Relaxed crystal structures

Pb4Zr3TiO12 (Pm), relaxed in HSE06:
{"group": "Pm", "cell": {"a": 4.214, "b": 11.561, "c": 5.806, "beta": 91.08}, "sites": [["Pb", "1a", 0, 0, 0], ["Pb", "1b", -0.0054, 0.5, -0.0083], ["Pb", "2c", 0.9916, 0.2614, 0.487], ["Zr", "1a", 0.5558, 0, 0.4515], ["Zr", "2c", 0.5539, 0.2543, 0.9477], ["Ti", "1b", 0.534, 0.5, 0.4485], ["O", "1a", 0.0801, 0, 0.4084], ["O", "1b", 0.1166, 0.5, 0.4257], ["O", "2c", 0.0791, 0.2598, 0.9153], ["O", "2c", 0.6069, 0.1206, 0.1696], ["O", "2c", 0.6105, 0.3795, 0.6683], ["O", "2c", 0.6076, 0.1351, 0.6723], ["O", "2c", 0.6158, 0.3835, 0.1913]]}

Hf3TiSn4O12 (Pm), relaxed in HSE06:
{"group": "Pm", "cell": {"a": 4.172, "b": 11.532, "c": 5.803, "beta": 90.8}, "sites": [["Sn", "1a", 0, 0, 0], ["Sn", "1b", 0.0065, 0.5, 0.0116], ["Sn", "2c", 0.9974, 0.259, 0.4941], ["Hf", "1a", 0.5724, 0, 0.4316], ["Hf", "2c", 0.5712, 0.254, 0.9295], ["Ti", "1b", 0.5557, 0.5, 0.4326], ["O", "1a", 0.0939, 0, 0.3721], ["O", "1b", 0.1325, 0.5, 0.391], ["O", "2c", 0.0927, 0.2573, 0.8739], ["O", "2c", 0.6305, 0.1167, 0.1391], ["O", "2c", 0.6323, 0.3755, 0.6363], ["O", "2c", 0.6313, 0.1389, 0.6404], ["O", "2c", 0.6427, 0.3861, 0.159]]}

Pb4Hf3TiO12 (Pm), relaxed in HSE06:
{"group": "Pm", "cell": {"a": 4.183, "b": 11.53, "c": 5.794, "beta": 90.99}, "sites": [["Pb", "1a", 0, 0, 0], ["Pb", "1b", -0.0063, 0.5, -0.0058], ["Pb", "2c", 0.9904, 0.2606, 0.4871], ["Hf", "1a", 0.5545, 0, 0.4522], ["Hf", "2c", 0.5528, 0.254, 0.9488], ["Ti", "1b", 0.5296, 0.5, 0.4514], ["O", "1a", 0.0731, 0, 0.4124], ["O", "1b", 0.108, 0.5, 0.4286], ["O", "2c", 0.0725, 0.2591, 0.9192], ["O", "2c", 0.5989, 0.1208, 0.1735], ["O", "2c", 0.6027, 0.379, 0.6717], ["O", "2c", 0.5995, 0.1345, 0.676], ["O", "2c", 0.6084, 0.383, 0.1934]]}

Zr3TiSn4O12 (Pm), relaxed in HSE06:
{"group": "Pm", "cell": {"a": 4.195, "b": 11.569, "c": 5.816, "beta": 90.78}, "sites": [["Sn", "1a", 0, 0, 0], ["Sn", "1b", 0.0085, 0.5, 0.0106], ["Sn", "2c", 0.9976, 0.2597, 0.4939], ["Zr", "1a", 0.5717, 0, 0.4326], ["Zr", "2c", 0.5702, 0.2543, 0.9297], ["Ti", "1b", 0.558, 0.5, 0.4304], ["O", "1a", 0.0976, 0, 0.3688], ["O", "1b", 0.1374, 0.5, 0.3878], ["O", "2c", 0.096, 0.2579, 0.8707], ["O", "2c", 0.6347, 0.1167, 0.1359], ["O", "2c", 0.636, 0.3759, 0.6326], ["O", "2c", 0.6357, 0.1395, 0.6374], ["O", "2c", 0.6469, 0.3866, 0.1569]]}

Zr3TiGe4O12 (Pm), relaxed in HSE06:
{"group": "Pm", "cell": {"a": 4.15, "b": 11.401, "c": 5.826, "beta": 92.05}, "sites": [["Ge", "1a", 0, 0, 0], ["Ge", "1b", 0.0164, 0.5, 0.0192], ["Ge", "2c", 1.0006, 0.2586, 0.497], ["Zr", "1a", 0.6077, 0, 0.4], ["Zr", "2c", 0.6065, 0.2553, 0.8981], ["Ti", "1b", 0.597, 0.5, 0.3974], ["O", "1a", 0.1298, 0, 0.3252], ["O", "1b", 0.1708, 0.5, 0.3446], ["O", "2c", 0.1287, 0.2578, 0.8262], ["O", "2c", 0.6785, 0.1137, 0.0975], ["O", "2c", 0.6799, 0.3728, 0.5945], ["O", "2c", 0.6789, 0.1429, 0.5987], ["O", "2c", 0.693, 0.3895, 0.1209]]}
